Relaxed structures: Fm-3m Ca(111) on P42/n Nb3Si(110)

11 cells of Ca(111) on 2 of Nb3Si(110), with [2-31] along [001]; the film is strained by +3.9% and −1.8% in the plane and −0.2% along its normal. The learned potential PET-MAD placed the film on the substrate, for up to three pairs of terminations. DFT then relaxed up to 6 Å on each side of the interface, with the rest of the substrate held and the rest of the film rigid, and the same atoms of each slab alone.

The interface (Ca44Nb96Si32), relaxed in r2SCAN+rVV10:
172
Lattice="10.3842 0 0 0 14.4341 0 0 0 38.4" pbc="T T F"
Nb 0.123 3.863 7.004
Nb 5.315 3.863 7.004
Nb 2.473 11.079 7.003
Nb 7.665 11.079 7.003
Si 1.496 1.693 7.15
Si 6.688 1.693 7.15
Nb 4.086 1.299 7.179
Nb 9.278 1.299 7.179
Nb 3.71 8.514 7.174
Nb 8.902 8.514 7.174
Si 1.108 8.906 7.151
Si 6.3 8.906 7.151
Nb 1.39 6.331 7.41
Nb 6.582 6.331 7.41
Nb 1.211 13.554 7.417
Nb 6.403 13.554 7.417
Si 3.999 5.987 7.71
Si 9.191 5.987 7.71
Si 3.793 13.201 7.711
Si 8.986 13.201 7.711
Nb 2.742 3.718 8.323
Nb 7.934 3.718 8.323
Nb 5.059 10.935 8.324
Nb 10.251 10.935 8.324
Nb 2.709 0.726 9.469
Nb 7.901 0.726 9.469
Nb 5.08 7.944 9.469
Nb 10.272 7.944 9.469
Nb 0.21 2.287 9.569
Nb 5.403 2.287 9.569
Nb 2.39 9.506 9.568
Nb 7.582 9.506 9.568
Nb 0.13 4.952 9.772
Nb 5.322 4.952 9.772
Nb 2.467 12.169 9.773
Nb 7.659 12.169 9.773
Nb 2.647 6.508 9.865
Nb 7.839 6.508 9.865
Nb 5.142 13.725 9.868
Nb 10.334 13.725 9.868
Nb 2.77 3.521 11.009
Nb 7.962 3.521 11.009
Nb 5.018 10.739 11.008
Nb 10.21 10.739 11.008
Si 4.048 1.281 11.597
Si 9.241 1.281 11.597
Si 3.74 8.498 11.597
Si 8.932 8.498 11.597
Si 1.452 5.53 12.003
Si 6.645 5.53 12.003
Si 1.144 12.748 12.003
Si 6.336 12.748 12.003
Nb 1.42 0.936 12.113
Nb 6.612 0.936 12.113
Nb 1.176 8.153 12.113
Nb 6.369 8.153 12.113
Nb 4.016 6.046 12.348
Nb 9.208 6.046 12.348
Nb 3.773 13.264 12.348
Nb 8.965 13.264 12.348
Nb 0.075 3.438 12.589
Nb 5.267 3.438 12.589
Nb 2.521 10.655 12.589
Nb 7.713 10.655 12.589
Nb 2.521 3.779 13.979
Nb 7.713 3.779 13.979
Nb 0.075 10.996 13.979
Nb 5.267 10.996 13.979
Nb 3.773 1.171 14.22
Nb 8.965 1.171 14.22
Nb 4.016 8.388 14.22
Nb 9.208 8.388 14.22
Nb 1.176 6.281 14.454
Nb 6.369 6.281 14.454
Nb 1.42 13.498 14.454
Nb 6.612 13.498 14.454
Si 1.144 1.687 14.565
Si 6.336 1.687 14.565
Si 1.452 8.904 14.565
Si 6.645 8.904 14.565
Si 3.721 5.925 14.98
Si 8.923 5.924 14.98
Si 4.071 13.132 14.986
Si 9.248 13.142 14.982
Nb 5 3.692 15.558
Nb 10.199 3.686 15.557
Nb 2.785 10.902 15.564
Nb 7.974 10.903 15.572
Nb 5.118 0.695 16.686
Nb 10.317 0.687 16.73
Nb 2.675 7.919 16.723
Nb 7.864 7.905 16.716
Nb 7.655 2.22 16.789
Nb 2.434 2.256 16.778
Nb 0.146 9.441 16.788
Nb 5.345 9.462 16.812
Nb 2.348 4.948 17.012
Nb 7.548 4.904 16.973
Nb 0.233 12.13 16.981
Nb 5.447 12.157 17.041
Nb 10.255 6.449 17.116
Nb 5.055 6.489 17.087
Nb 2.724 13.693 17.086
Nb 7.929 13.671 17.13
Nb 10.217 3.456 18.231
Nb 2.792 10.662 18.223
Nb 4.997 3.461 18.253
Nb 7.979 10.688 18.26
Si 3.75 1.216 18.828
Si 8.974 1.223 18.948
Si 9.222 8.405 18.915
Si 4.02 8.449 18.954
Nb 6.336 0.814 19.121
Nb 1.186 0.85 19.205
Nb 1.425 8.017 19.179
Nb 6.649 8.081 19.158
Si 6.219 5.523 19.331
Si 1.572 12.685 19.343
Nb 3.659 5.954 19.429
Nb 4.128 13.191 19.433
Nb 7.58 3.336 19.455
Nb 2.452 3.364 19.481
Si 1.013 5.474 19.505
Nb 8.8 5.873 19.453
Nb 0.157 10.558 19.477
Si 6.773 12.711 19.532
Nb 9.38 13.164 19.488
Nb 5.348 10.579 19.553
Ca 10.298 3.199 21.506
Ca 2.476 10.171 21.524
Ca 8.13 10.814 21.626
Ca 4.195 1.851 21.678
Ca 7.9 0.545 21.86
Ca 9.796 7.616 21.852
Ca 5.354 8.087 21.962
Ca 6.625 4.742 22.102
Ca 1.184 13.686 22.053
Ca 2.501 5.67 22.203
Ca 5.142 12.66 22.256
Ca 9.187 4.892 25.001
Ca 0.536 11.315 24.986
Ca 6.288 2.171 25.086
Ca 2.495 3.409 25.106
Ca 8.019 8.717 25.117
Ca 4.369 10.147 25.114
Ca 10.031 0.956 25.172
Ca 1.55 7.577 25.197
Ca 7.307 12.72 25.233
Ca 3.411 14.019 25.233
Ca 5.203 6.107 25.273
Ca 1.966 1.279 28.3
Ca 8.574 2.591 28.3
Ca 4.798 3.903 28.3
Ca 1.022 5.215 28.3
Ca 7.63 6.527 28.3
Ca 3.854 7.84 28.3
Ca 0.078 9.152 28.3
Ca 6.686 10.464 28.3
Ca 2.91 11.776 28.3
Ca 9.518 13.088 28.3
Ca 5.742 14.401 28.3
Ca 8.071 0.318 31.389
Ca 4.295 1.63 31.389
Ca 0.519 2.942 31.389
Ca 7.127 4.254 31.389
Ca 3.351 5.566 31.389
Ca 9.959 6.879 31.389
Ca 6.183 8.191 31.389
Ca 2.407 9.503 31.389
Ca 9.015 10.815 31.389
Ca 5.239 12.127 31.389
Ca 1.463 13.44 31.389

The strained slab of Fm-3m Ca(111) alone (Ca44), relaxed in r2SCAN+rVV10:
44
Lattice="10.3842 0 0 0 14.4341 0 0 0 22.4" pbc="T T F"
Ca 7.695 0.52 6.517
Ca 3.918 1.829 6.521
Ca 0.137 3.14 6.519
Ca 6.744 4.454 6.52
Ca 2.974 5.76 6.519
Ca 9.586 7.078 6.518
Ca 5.806 8.39 6.516
Ca 2.032 9.704 6.518
Ca 8.651 11.01 6.521
Ca 4.87 12.324 6.514
Ca 1.088 13.636 6.523
Ca 10.059 0.891 9.623
Ca 6.282 2.206 9.621
Ca 2.505 3.52 9.623
Ca 9.106 4.829 9.622
Ca 5.331 6.146 9.621
Ca 1.549 7.452 9.623
Ca 8.165 8.767 9.621
Ca 4.389 10.079 9.618
Ca 0.619 11.389 9.627
Ca 7.224 12.704 9.615
Ca 3.45 14.015 9.621
Ca 2.005 1.268 12.797
Ca 8.613 2.581 12.797
Ca 4.837 3.893 12.797
Ca 1.061 5.205 12.797
Ca 7.669 6.517 12.797
Ca 3.893 7.83 12.797
Ca 0.117 9.142 12.797
Ca 6.725 10.454 12.797
Ca 2.949 11.766 12.797
Ca 9.557 13.078 12.797
Ca 5.781 14.39 12.797
Ca 8.11 0.308 15.886
Ca 4.334 1.62 15.886
Ca 0.558 2.932 15.886
Ca 7.166 4.244 15.886
Ca 3.39 5.556 15.886
Ca 9.998 6.869 15.886
Ca 6.222 8.181 15.886
Ca 2.446 9.493 15.886
Ca 9.054 10.805 15.886
Ca 5.278 12.117 15.886
Ca 1.502 13.43 15.886

The interface (Ca44Nb96Si32), relaxed in r2SCAN+rVV10:
172
Lattice="10.3842 0 0 0 14.4341 0 0 0 38.4" pbc="T T F"
Si 3.64 1.236 6.817
Si 8.832 1.236 6.817
Nb 5 3.412 6.802
Nb 10.193 3.412 6.802
Si 4.149 8.454 6.816
Si 9.341 8.454 6.816
Nb 2.789 10.631 6.802
Nb 7.981 10.631 6.802
Si 1.365 5.521 7.267
Si 6.557 5.521 7.267
Si 1.234 12.738 7.262
Si 6.426 12.738 7.262
Nb 1.09 0.948 7.498
Nb 6.283 0.948 7.498
Nb 1.505 8.165 7.496
Nb 6.697 8.165 7.496
Nb 4 6.043 7.69
Nb 9.193 6.043 7.69
Nb 3.792 13.261 7.69
Nb 8.984 13.261 7.69
Nb 2.588 3.42 8.1
Nb 7.78 3.42 8.1
Nb 0.012 10.638 8.099
Nb 5.204 10.638 8.099
Nb 0.143 3.821 9.432
Nb 5.335 3.821 9.432
Nb 2.453 11.036 9.431
Nb 7.645 11.036 9.431
Nb 4.038 1.193 9.482
Nb 9.23 1.193 9.482
Nb 3.752 8.41 9.481
Nb 8.944 8.41 9.481
Nb 1.434 6.336 9.797
Nb 6.626 6.336 9.797
Nb 1.167 13.556 9.794
Nb 6.36 13.556 9.794
Si 1.484 1.692 9.941
Si 6.676 1.692 9.941
Si 1.113 8.907 9.941
Si 6.305 8.907 9.941
Si 4.052 5.963 10.31
Si 9.244 5.963 10.31
Si 3.739 13.178 10.309
Si 8.931 13.178 10.309
Nb 2.794 3.7 10.989
Nb 7.986 3.7 10.989
Nb 4.995 10.915 10.99
Nb 10.188 10.915 10.99
Nb 2.671 0.695 12.08
Nb 7.863 0.695 12.08
Nb 5.117 7.912 12.08
Nb 10.309 7.912 12.08
Nb 0.172 2.298 12.162
Nb 5.364 2.298 12.162
Nb 2.424 9.515 12.162
Nb 7.616 9.515 12.162
Nb 0.172 4.919 12.339
Nb 5.364 4.919 12.339
Nb 2.424 12.136 12.339
Nb 7.616 12.136 12.339
Nb 2.671 6.522 12.421
Nb 7.863 6.522 12.421
Nb 5.117 13.739 12.421
Nb 10.309 13.739 12.421
Nb 2.768 3.52 13.561
Nb 7.961 3.52 13.561
Nb 5.02 10.737 13.561
Nb 10.212 10.737 13.561
Si 4.048 1.281 14.172
Si 9.241 1.281 14.172
Si 3.74 8.498 14.172
Si 8.932 8.498 14.172
Si 1.452 5.53 14.578
Si 6.645 5.53 14.578
Si 1.144 12.748 14.578
Si 6.336 12.748 14.578
Nb 1.416 0.935 14.708
Nb 6.605 0.94 14.737
Nb 1.173 8.154 14.709
Nb 6.376 8.159 14.733
Nb 4.019 6.048 14.894
Nb 9.204 6.05 14.895
Nb 3.776 13.265 14.888
Nb 8.969 13.274 14.903
Nb 0.066 3.448 15.2
Nb 5.248 3.451 15.22
Nb 2.528 10.663 15.185
Nb 7.734 10.672 15.222
Nb 5.259 10.947 16.539
Nb 2.538 3.737 16.566
Nb 7.718 3.744 16.566
Nb 0.059 10.967 16.559
Nb 3.752 1.143 16.811
Nb 8.939 1.144 16.817
Nb 4.056 8.355 16.803
Nb 9.237 8.365 16.829
Nb 1.236 6.24 17.014
Nb 6.426 6.261 17.041
Nb 6.579 13.437 17.002
Nb 1.364 13.479 17.034
Si 1.091 1.69 17.143
Si 1.482 8.896 17.144
Si 6.316 1.66 17.205
Si 6.716 8.923 17.186
Si 3.838 5.852 17.502
Si 9.032 5.872 17.491
Si 3.994 13.066 17.471
Si 9.15 13.07 17.532
Nb 10.249 3.659 18.349
Nb 2.748 10.858 18.293
Nb 5.008 3.608 18.379
Nb 7.932 10.871 18.453
Nb 2.69 7.832 19.226
Nb 5.043 0.545 19.254
Nb 10.229 0.669 19.276
Nb 2.402 2.169 19.335
Nb 7.65 2.379 19.343
Nb 7.913 7.795 19.302
Nb 5.181 9.435 19.254
Nb 0.103 9.547 19.301
Nb 2.469 4.838 19.447
Nb 7.655 4.871 19.418
Nb 5.352 11.978 19.434
Nb 0.301 12.173 19.441
Nb 0.094 6.548 19.515
Nb 2.643 13.592 19.543
Nb 7.681 14.03 19.465
Nb 5.225 6.472 19.584
Ca 4.645 3.063 21.629
Ca 2.553 10.635 21.567
Ca 0.154 3.832 21.65
Ca 8.623 11.724 21.813
Ca 3.117 6.687 22.239
Ca 6.102 9.201 22.188
Ca 1.335 0.171 22.257
Ca 8.041 1.248 22.347
Ca 9.963 8.094 22.279
Ca 5.049 13.477 22.265
Ca 7.151 5.6 22.4
Ca 2.759 4.333 25.288
Ca 0.844 12.21 25.252
Ca 6.514 3.082 25.414
Ca 9.436 5.693 25.424
Ca 8.358 9.599 25.437
Ca 4.609 10.974 25.366
Ca 7.479 13.509 25.438
Ca 3.695 0.497 25.476
Ca 10.269 1.777 25.49
Ca 5.54 7.02 25.489
Ca 1.832 8.375 25.478
Ca 6.002 0.838 28.619
Ca 2.226 2.15 28.619
Ca 8.834 3.462 28.619
Ca 5.058 4.774 28.619
Ca 1.282 6.087 28.619
Ca 7.89 7.399 28.619
Ca 4.114 8.711 28.619
Ca 0.338 10.023 28.619
Ca 6.946 11.335 28.619
Ca 3.17 12.648 28.619
Ca 9.778 13.96 28.619
Ca 8.331 1.189 31.708
Ca 4.555 2.501 31.708
Ca 0.779 3.813 31.708
Ca 7.387 5.126 31.708
Ca 3.611 6.438 31.708
Ca 10.219 7.75 31.708
Ca 6.443 9.062 31.708
Ca 2.667 10.374 31.708
Ca 9.275 11.687 31.708
Ca 5.499 12.999 31.708
Ca 1.723 14.311 31.708

The interface (Ca44Nb96Si32), relaxed in r2SCAN+rVV10:
172
Lattice="10.3842 0 0 0 14.4341 0 0 0 38.4" pbc="T T F"
Nb 2.6 0.863 7.017
Nb 7.793 0.863 7.017
Nb 5.186 8.086 7.013
Nb 10.378 8.086 7.013
Nb 0.087 2.434 7.093
Nb 5.279 2.434 7.093
Nb 2.512 9.65 7.092
Nb 7.705 9.65 7.092
Nb 0.025 4.917 7.282
Nb 5.217 4.917 7.282
Nb 2.709 6.767 7.333
Nb 7.902 6.767 7.333
Nb 2.568 12.13 7.279
Nb 7.76 12.13 7.279
Nb 5.082 13.981 7.332
Nb 10.274 13.981 7.332
Nb 2.697 3.592 8.14
Nb 7.889 3.592 8.14
Nb 5.097 10.808 8.139
Nb 10.289 10.808 8.139
Si 3.975 1.426 9.056
Si 9.167 1.426 9.056
Si 3.818 8.645 9.057
Si 9.01 8.645 9.057
Si 1.475 5.557 9.362
Si 6.667 5.557 9.362
Si 1.125 12.776 9.361
Si 6.318 12.776 9.361
Nb 1.386 0.982 9.466
Nb 6.578 0.982 9.466
Nb 1.214 8.199 9.466
Nb 6.406 8.199 9.466
Nb 4.025 6.144 9.659
Nb 9.217 6.144 9.659
Nb 3.769 13.36 9.658
Nb 8.961 13.36 9.658
Nb 0.043 3.501 9.984
Nb 5.235 3.501 9.984
Nb 2.552 10.717 9.985
Nb 7.744 10.717 9.985
Nb 2.533 3.777 11.296
Nb 7.725 3.777 11.296
Nb 0.064 10.994 11.297
Nb 5.256 10.994 11.297
Nb 3.772 1.168 11.633
Nb 8.964 1.168 11.633
Nb 4.019 8.384 11.634
Nb 9.211 8.384 11.634
Nb 1.176 6.281 11.81
Nb 6.369 6.281 11.81
Nb 1.42 13.498 11.81
Nb 6.612 13.498 11.81
Si 1.144 1.687 11.921
Si 6.336 1.687 11.921
Si 1.452 8.904 11.921
Si 6.645 8.904 11.921
Si 3.74 5.936 12.326
Si 8.932 5.936 12.326
Si 4.048 13.153 12.326
Si 9.241 13.153 12.326
Nb 5.02 3.697 12.937
Nb 10.212 3.697 12.937
Nb 2.768 10.914 12.937
Nb 7.961 10.914 12.937
Nb 5.117 0.695 14.078
Nb 10.309 0.695 14.078
Nb 2.671 7.912 14.078
Nb 7.863 7.912 14.078
Nb 2.424 2.298 14.16
Nb 7.616 2.298 14.16
Nb 0.172 9.515 14.16
Nb 5.364 9.515 14.16
Nb 2.424 4.919 14.337
Nb 7.616 4.919 14.337
Nb 0.172 12.136 14.337
Nb 5.364 12.136 14.337
Nb 5.117 6.522 14.419
Nb 10.309 6.522 14.419
Nb 2.671 13.739 14.419
Nb 7.863 13.739 14.419
Nb 4.998 3.524 15.498
Nb 10.174 3.527 15.534
Nb 2.795 10.749 15.521
Nb 8 10.739 15.508
Si 3.744 1.268 16.197
Si 8.918 1.261 16.159
Si 4.053 8.477 16.171
Si 9.25 8.481 16.186
Si 6.666 12.74 16.52
Si 1.117 5.533 16.565
Si 6.328 5.528 16.551
Si 1.458 12.755 16.577
Nb 1.154 0.899 16.695
Nb 6.373 0.908 16.727
Nb 1.432 8.117 16.703
Nb 6.628 8.114 16.692
Nb 2.454 3.392 17.042
Nb 3.757 6.037 16.982
Nb 5.322 10.609 17.041
Nb 4.022 13.262 17.028
Nb 9.208 13.263 17.041
Nb 7.677 3.407 17.078
Nb 8.963 6.052 17.061
Nb 0.126 10.615 17.083
Nb 5.226 3.745 18.321
Nb 0.044 3.797 18.435
Nb 2.578 11.023 18.373
Nb 7.722 10.977 18.372
Nb 9.027 1.169 18.745
Nb 3.845 1.197 18.836
Nb 3.939 8.403 18.765
Nb 9.124 8.433 18.815
Nb 6.262 13.483 18.891
Nb 6.693 6.218 18.991
Nb 1.552 6.287 18.993
Nb 1.059 13.439 19.05
Si 1.236 1.672 19.231
Si 6.483 8.874 19.229
Si 1.338 8.958 19.218
Si 6.481 1.713 19.333
Nb 2.788 3.727 19.661
Nb 7.99 3.84 19.749
Si 4.181 5.886 19.66
Si 9.428 5.997 19.75
Nb 5.016 11.016 19.685
Si 8.723 13.149 19.736
Nb 10.146 10.973 19.756
Si 3.614 13.191 19.751
Ca 5.214 3.528 21.602
Ca 7.455 10.283 21.674
Ca 2.624 11.117 21.694
Ca 0.711 4.45 21.806
Ca 2.33 0.804 21.855
Ca 8.71 1.621 21.868
Ca 4.33 7.765 21.89
Ca 0.314 8.238 21.878
Ca 5.764 13.788 21.891
Ca 7.717 6.183 22.14
Ca 9.91 12.78 22.386
Ca 3.526 5.038 24.901
Ca 5.433 11.475 24.941
Ca 7.358 3.671 25.032
Ca 4.53 1.126 25.139
Ca 0.676 2.275 25.139
Ca 9.269 10.197 25.107
Ca 10.156 6.283 25.235
Ca 6.378 7.666 25.245
Ca 2.572 8.936 25.185
Ca 1.782 12.91 25.249
Ca 8.154 14.152 25.258
Ca 0.203 0.122 28.314
Ca 6.811 1.434 28.314
Ca 3.035 2.746 28.314
Ca 9.643 4.059 28.314
Ca 5.867 5.371 28.314
Ca 2.091 6.683 28.314
Ca 8.699 7.995 28.314
Ca 4.923 9.307 28.314
Ca 1.147 10.62 28.314
Ca 7.755 11.932 28.314
Ca 3.979 13.244 28.314
Ca 2.532 0.473 31.403
Ca 9.14 1.785 31.403
Ca 5.364 3.098 31.403
Ca 1.588 4.41 31.403
Ca 8.196 5.722 31.403
Ca 4.42 7.034 31.403
Ca 0.644 8.346 31.403
Ca 7.252 9.659 31.403
Ca 3.476 10.971 31.403
Ca 10.084 12.283 31.403
Ca 6.308 13.595 31.403
